Relaxed structures from a DFT study of CH2C(CH)N adsorbed on Si-terminated TaSi2(10-12)

They can include metastable forms and reference structures, such as a clean host or a free molecule. Learned potentials proposed many of the starting structures, and made any amorphous part.

A slab (C3H3NSi60Ta27), relaxed in rev-vdW-DF2 with the first 45 atoms held:
94
Lattice="14.3049 0 0 -4.6427 10.6756 0 0 0 25" pbc="T T F"
Si 10.787 1.638 6
Si 6.519 2.264 6.038
Si -0.298 5.197 6
Si 9.74 5.822 6.038
Si 2.923 8.755 6
Si -1.344 9.381 6.038
Si 13.721 0.529 6.488
Si 2.636 4.087 6.488
Si 5.857 7.646 6.488
Ta 8.317 0.564 6.88
Si 4.068 1.101 6.86
Ta 11.538 4.123 6.88
Si 7.289 4.66 6.86
Ta 0.454 7.681 6.88
Si 10.509 8.218 6.86
Ta 0.257 3.004 7.31
Ta 3.478 6.563 7.31
Ta 6.698 10.121 7.31
Ta 1.67 0.107 7.74
Ta 4.891 3.665 7.74
Ta 8.112 7.224 7.74
Si 9.069 3.049 7.759
Si -2.015 6.607 7.759
Si 1.205 10.166 7.759
Si 12.182 1.921 8.132
Si 1.098 5.48 8.132
Si 4.319 9.038 8.132
Si 6.761 2.045 8.581
Si 2.493 2.671 8.62
Si 9.981 5.604 8.581
Si 5.714 6.229 8.62
Si -1.103 9.162 8.581
Si 8.935 9.788 8.62
Si 9.695 0.936 9.069
Si -1.389 4.494 9.069
Si 1.831 8.053 9.069
Si 0.042 1.508 9.442
Si 3.263 5.067 9.442
Si 6.483 8.625 9.442
Ta 4.291 0.971 9.461
Ta 7.512 4.53 9.461
Ta 10.733 8.088 9.461
Ta 10.536 3.411 9.891
Ta -0.548 6.97 9.891
Ta 2.672 10.528 9.891
Ta 11.956 0.514 10.334
Si 5.062 3.446 10.316
Ta 0.868 4.064 10.299
Si 8.263 7.001 10.315
Ta 4.086 7.631 10.294
Si -2.812 10.552 10.327
Si 8.177 2.327 10.71
Si 11.402 5.881 10.691
Si 0.328 9.43 10.677
Si 2.747 2.465 11.213
Si 12.785 3.074 11.174
Si 1.683 6.636 11.162
Si 9.189 9.57 11.184
Si 4.924 10.209 11.18
Si 5.925 6.015 11.255
Si 8.855 4.92 11.725
Si -2.213 8.455 11.685
Si 5.624 1.369 11.768
Ta 0.343 1.407 12.05
Ta 3.497 4.99 12.016
Ta 6.715 8.516 12.023
Si 10.398 1.937 12.19
Si -0.693 5.48 12.217
Si 2.559 9.034 12.174
Ta 3.348 0.201 12.43
Ta 6.532 3.789 12.411
Ta 9.773 7.333 12.387
Ta 11.139 4.468 12.821
Ta 0.048 8.041 12.828
Ta 7.915 0.92 12.86
Si 1.127 3.857 12.931
Si 4.34 7.409 12.931
Si 12.344 0.192 13.032
Si 4.058 2.775 13.282
Si 7.344 6.217 13.26
Si 9.902 9.705 13.517
N 1.507 0.339 13.602
Si 12.709 2.596 13.589
Si 8.873 3.317 13.616
Si 1.72 6.255 13.581
Si -2.206 6.871 13.626
Si 4.958 9.802 13.582
Si 1.053 10.353 13.62
C 3.462 1.422 14.435
C 2.087 0.967 14.765
H 4.161 1.321 15.277
C 1.513 0.953 15.983
H 0.535 0.496 16.146
H 2.021 1.397 16.838

A slab (C3H3NSi60Ta27), relaxed in rev-vdW-DF2 with the first 45 atoms held:
94
Lattice="14.3049 0 0 -4.6427 10.6756 0 0 0 25" pbc="T T F"
Si 10.787 1.638 6
Si 6.519 2.264 6.038
Si -0.298 5.197 6
Si 9.74 5.822 6.038
Si 2.923 8.755 6
Si -1.344 9.381 6.038
Si 13.721 0.529 6.488
Si 2.636 4.087 6.488
Si 5.857 7.646 6.488
Ta 8.317 0.564 6.88
Si 4.068 1.101 6.86
Ta 11.538 4.123 6.88
Si 7.289 4.66 6.86
Ta 0.454 7.681 6.88
Si 10.509 8.218 6.86
Ta 0.257 3.004 7.31
Ta 3.478 6.563 7.31
Ta 6.698 10.121 7.31
Ta 1.67 0.107 7.74
Ta 4.891 3.665 7.74
Ta 8.112 7.224 7.74
Si 9.069 3.049 7.759
Si -2.015 6.607 7.759
Si 1.205 10.166 7.759
Si 12.182 1.921 8.132
Si 1.098 5.48 8.132
Si 4.319 9.038 8.132
Si 6.761 2.045 8.581
Si 2.493 2.671 8.62
Si 9.981 5.604 8.581
Si 5.714 6.229 8.62
Si -1.103 9.162 8.581
Si 8.935 9.788 8.62
Si 9.695 0.936 9.069
Si -1.389 4.494 9.069
Si 1.831 8.053 9.069
Si 0.042 1.508 9.442
Si 3.263 5.067 9.442
Si 6.483 8.625 9.442
Ta 4.291 0.971 9.461
Ta 7.512 4.53 9.461
Ta 10.733 8.088 9.461
Ta 10.536 3.411 9.891
Ta -0.548 6.97 9.891
Ta 2.672 10.528 9.891
Ta 11.952 0.511 10.29
Si 5.043 3.443 10.305
Ta 0.866 4.069 10.305
Si 8.258 7.014 10.29
Ta 4.08 7.634 10.295
Si -2.807 10.577 10.32
Si 8.182 2.326 10.689
Si 11.415 5.866 10.688
Si 0.32 9.442 10.686
Si 12.772 3.081 11.188
Si 1.699 6.644 11.168
Si 9.159 9.591 11.246
Si 4.913 10.192 11.157
Si 2.7 2.453 11.275
Si 5.896 6.024 11.266
Si 5.649 1.369 11.716
Si 8.832 4.932 11.721
Si -2.196 8.489 11.711
Ta 0.267 1.401 12.04
Ta 3.512 4.965 12.026
Ta 6.733 8.522 12.001
Si 10.409 1.945 12.212
Si -0.683 5.477 12.18
Si 2.557 9.049 12.199
Ta 9.783 7.347 12.327
Ta 3.342 0.223 12.404
Ta 6.528 3.791 12.373
Ta 7.924 0.915 12.825
Ta 0.094 8.069 12.847
Si 12.175 0.27 12.926
Ta 11.092 4.504 12.887
Si 4.339 7.392 12.942
Si 1.109 3.836 12.955
Si 4.156 2.668 13.258
Si 7.452 6.285 13.348
Si -3.645 9.789 13.299
Si 12.737 2.652 13.597
Si 8.834 3.27 13.605
Si 1.706 6.213 13.576
Si -2.005 6.926 13.645
Si 4.931 9.776 13.562
Si 1.032 10.447 13.615
N 10.717 6.338 14.135
C 9.706 8.551 14.412
C 9.685 7.146 14.648
H 8.788 9.033 14.771
C 8.429 6.46 15.095
H 8.627 5.475 15.536
H 7.836 7.075 15.785

A slab (C3H3NSi60Ta27), relaxed in rev-vdW-DF2 with the first 45 atoms held:
94
Lattice="14.3049 0 0 -4.6427 10.6756 0 0 0 25" pbc="T T F"
Si 10.787 1.638 6
Si 6.519 2.264 6.038
Si -0.298 5.197 6
Si 9.74 5.822 6.038
Si 2.923 8.755 6
Si -1.344 9.381 6.038
Si 13.721 0.529 6.488
Si 2.636 4.087 6.488
Si 5.857 7.646 6.488
Ta 8.317 0.564 6.88
Si 4.068 1.101 6.86
Ta 11.538 4.123 6.88
Si 7.289 4.66 6.86
Ta 0.454 7.681 6.88
Si 10.509 8.218 6.86
Ta 0.257 3.004 7.31
Ta 3.478 6.563 7.31
Ta 6.698 10.121 7.31
Ta 1.67 0.107 7.74
Ta 4.891 3.665 7.74
Ta 8.112 7.224 7.74
Si 9.069 3.049 7.759
Si -2.015 6.607 7.759
Si 1.205 10.166 7.759
Si 12.182 1.921 8.132
Si 1.098 5.48 8.132
Si 4.319 9.038 8.132
Si 6.761 2.045 8.581
Si 2.493 2.671 8.62
Si 9.981 5.604 8.581
Si 5.714 6.229 8.62
Si -1.103 9.162 8.581
Si 8.935 9.788 8.62
Si 9.695 0.936 9.069
Si -1.389 4.494 9.069
Si 1.831 8.053 9.069
Si 0.042 1.508 9.442
Si 3.263 5.067 9.442
Si 6.483 8.625 9.442
Ta 4.291 0.971 9.461
Ta 7.512 4.53 9.461
Ta 10.733 8.088 9.461
Ta 10.536 3.411 9.891
Ta -0.548 6.97 9.891
Ta 2.672 10.528 9.891
Ta 11.94 0.518 10.296
Si 5.064 3.443 10.316
Ta 0.866 4.046 10.328
Si 8.274 7.005 10.311
Ta 4.085 7.631 10.296
Si -2.829 10.595 10.323
Si 8.167 2.328 10.696
Si 11.4 5.883 10.697
Si 0.327 9.438 10.685
Si 2.767 2.455 11.181
Si 12.756 3.109 11.213
Si 5.938 6.016 11.245
Si 1.675 6.629 11.172
Si 4.919 10.204 11.169
Si 9.135 9.6 11.258
Si 8.861 4.927 11.725
Si -2.213 8.489 11.715
Si 5.622 1.374 11.773
Ta 0.268 1.441 11.96
Ta 3.519 5.004 12.016
Ta 6.726 8.525 12.038
Si 10.391 1.928 12.181
Si 2.551 9.05 12.172
Si -0.7 5.48 12.273
Ta 3.319 0.235 12.398
Ta 6.541 3.786 12.414
Ta 9.756 7.352 12.393
Ta 7.907 0.92 12.846
Ta 11.127 4.485 12.847
Ta 0.046 8.047 12.839
Si 12.228 0.238 12.946
Si 4.345 7.424 12.931
Si 1.282 4.003 12.952
Si 4.126 2.809 13.281
Si 7.349 6.221 13.252
Si -3.758 9.832 13.341
Si 12.57 2.491 13.623
Si 8.863 3.311 13.613
Si 1.917 6.471 13.601
Si -2.232 6.911 13.643
Si 4.92 9.801 13.578
Si 1.047 10.367 13.597
N 0.886 2.485 13.793
C 1.725 1.531 14.339
C 3.149 1.624 14.358
C 1.06 0.295 14.948
H 3.64 1.056 15.155
H 0.079 0.532 15.39
H -2.933 10.498 15.699

A slab (C3H3NSi60Ta27), relaxed in rev-vdW-DF2 with the first 45 atoms held:
94
Lattice="14.3049 0 0 -4.6427 10.6756 0 0 0 25" pbc="T T F"
Si 10.787 1.638 6
Si 6.519 2.264 6.038
Si -0.298 5.197 6
Si 9.74 5.822 6.038
Si 2.923 8.755 6
Si -1.344 9.381 6.038
Si 13.721 0.529 6.488
Si 2.636 4.087 6.488
Si 5.857 7.646 6.488
Ta 8.317 0.564 6.88
Si 4.068 1.101 6.86
Ta 11.538 4.123 6.88
Si 7.289 4.66 6.86
Ta 0.454 7.681 6.88
Si 10.509 8.218 6.86
Ta 0.257 3.004 7.31
Ta 3.478 6.563 7.31
Ta 6.698 10.121 7.31
Ta 1.67 0.107 7.74
Ta 4.891 3.665 7.74
Ta 8.112 7.224 7.74
Si 9.069 3.049 7.759
Si -2.015 6.607 7.759
Si 1.205 10.166 7.759
Si 12.182 1.921 8.132
Si 1.098 5.48 8.132
Si 4.319 9.038 8.132
Si 6.761 2.045 8.581
Si 2.493 2.671 8.62
Si 9.981 5.604 8.581
Si 5.714 6.229 8.62
Si -1.103 9.162 8.581
Si 8.935 9.788 8.62
Si 9.695 0.936 9.069
Si -1.389 4.494 9.069
Si 1.831 8.053 9.069
Si 0.042 1.508 9.442
Si 3.263 5.067 9.442
Si 6.483 8.625 9.442
Ta 4.291 0.971 9.461
Ta 7.512 4.53 9.461
Ta 10.733 8.088 9.461
Ta 10.536 3.411 9.891
Ta -0.548 6.97 9.891
Ta 2.672 10.528 9.891
Ta 11.93 0.513 10.283
Si 5.05 3.447 10.305
Ta 0.867 4.064 10.304
Si 8.267 7.006 10.309
Ta 4.088 7.621 10.293
Si -2.821 10.56 10.33
Si 8.181 2.332 10.697
Si 11.404 5.874 10.701
Si 0.32 9.43 10.68
Si 1.701 6.615 11.143
Si 12.78 3.063 11.171
Si 9.133 9.583 11.222
Si 4.905 10.178 11.161
Si 2.703 2.459 11.271
Si 5.932 6.025 11.267
Si -2.187 8.443 11.636
Si 5.646 1.367 11.708
Si 8.878 4.932 11.719
Ta 0.279 1.375 12.032
Ta 3.526 4.966 12.011
Ta 6.737 8.532 12.015
Si 10.406 1.918 12.217
Si -0.712 5.487 12.216
Si 2.495 9.036 12.228
Ta 3.302 0.211 12.45
Ta 6.547 3.79 12.383
Ta 9.748 7.38 12.393
Ta 7.921 0.931 12.832
Ta 11.143 4.459 12.835
Ta 0.071 8.003 12.79
Si 12.2 0.252 12.928
Si 4.325 7.429 12.934
Si 1.128 3.767 12.956
Si 4.211 2.707 13.24
Si 7.401 6.24 13.241
Si -3.63 9.823 13.4
Si 1.687 6.141 13.527
Si 12.752 2.615 13.576
Si 8.881 3.322 13.623
Si 4.988 9.842 13.572
Si -2.373 6.857 13.69
Si 1.057 10.486 13.736
N -2.085 10.124 14.276
C -1.205 7.858 14.752
C -1.127 9.281 14.783
C 0.106 9.947 15.378
H -0.575 7.324 15.472
H 4.494 0.173 15.957
H 0.703 9.255 15.989

A slab (C3H3NSi60Ta27), relaxed in rev-vdW-DF2 with the first 45 atoms held:
94
Lattice="14.3049 0 0 -4.6427 10.6756 0 0 0 25" pbc="T T F"
Si 10.787 1.638 6
Si 6.519 2.264 6.038
Si -0.298 5.197 6
Si 9.74 5.822 6.038
Si 2.923 8.755 6
Si -1.344 9.381 6.038
Si 13.721 0.529 6.488
Si 2.636 4.087 6.488
Si 5.857 7.646 6.488
Ta 8.317 0.564 6.88
Si 4.068 1.101 6.86
Ta 11.538 4.123 6.88
Si 7.289 4.66 6.86
Ta 0.454 7.681 6.88
Si 10.509 8.218 6.86
Ta 0.257 3.004 7.31
Ta 3.478 6.563 7.31
Ta 6.698 10.121 7.31
Ta 1.67 0.107 7.74
Ta 4.891 3.665 7.74
Ta 8.112 7.224 7.74
Si 9.069 3.049 7.759
Si -2.015 6.607 7.759
Si 1.205 10.166 7.759
Si 12.182 1.921 8.132
Si 1.098 5.48 8.132
Si 4.319 9.038 8.132
Si 6.761 2.045 8.581
Si 2.493 2.671 8.62
Si 9.981 5.604 8.581
Si 5.714 6.229 8.62
Si -1.103 9.162 8.581
Si 8.935 9.788 8.62
Si 9.695 0.936 9.069
Si -1.389 4.494 9.069
Si 1.831 8.053 9.069
Si 0.042 1.508 9.442
Si 3.263 5.067 9.442
Si 6.483 8.625 9.442
Ta 4.291 0.971 9.461
Ta 7.512 4.53 9.461
Ta 10.733 8.088 9.461
Ta 10.536 3.411 9.891
Ta -0.548 6.97 9.891
Ta 2.672 10.528 9.891
Ta 11.946 0.512 10.338
Si 5.067 3.451 10.31
Ta 0.867 4.053 10.33
Si 8.262 7.001 10.313
Ta 4.084 7.632 10.29
Si -2.811 10.562 10.329
Si 8.169 2.327 10.695
Si 11.394 5.878 10.685
Si 0.334 9.432 10.676
Si 2.75 2.475 11.201
Si 12.771 3.092 11.195
Si 5.934 6.02 11.238
Si 1.674 6.637 11.161
Si 9.172 9.56 11.166
Si 4.919 10.212 11.173
Si 5.637 1.354 11.748
Si 8.859 4.926 11.726
Si -2.194 8.442 11.659
Ta 0.29 1.402 12.037
Ta 3.503 5 12.007
Ta 6.699 8.518 12.024
Si 10.338 1.94 12.118
Si 2.553 9.054 12.161
Si -0.723 5.483 12.251
Ta 3.305 0.226 12.412
Ta 6.552 3.794 12.402
Ta 9.773 7.336 12.382
Ta 11.132 4.459 12.808
Ta 0.042 8.059 12.841
Ta 7.903 0.922 12.852
Si 4.337 7.451 12.921
Si 1.218 4.138 12.994
Si 12.309 0.131 13.089
Si 4.218 2.825 13.198
Si 7.344 6.228 13.252
Si 12.426 2.402 13.596
Si 8.868 3.312 13.617
Si 1.971 6.541 13.598
Si -2.215 6.89 13.642
Si 9.806 9.694 13.551
Si 4.957 9.837 13.583
Si 1.055 10.36 13.601
N 1.536 0.219 13.675
C 0.743 2.57 13.955
C 1.774 1.517 14.099
C 3.134 1.869 14.605
H 0.131 2.739 14.859
H 3.651 1.008 15.055
H 3.051 2.669 15.359
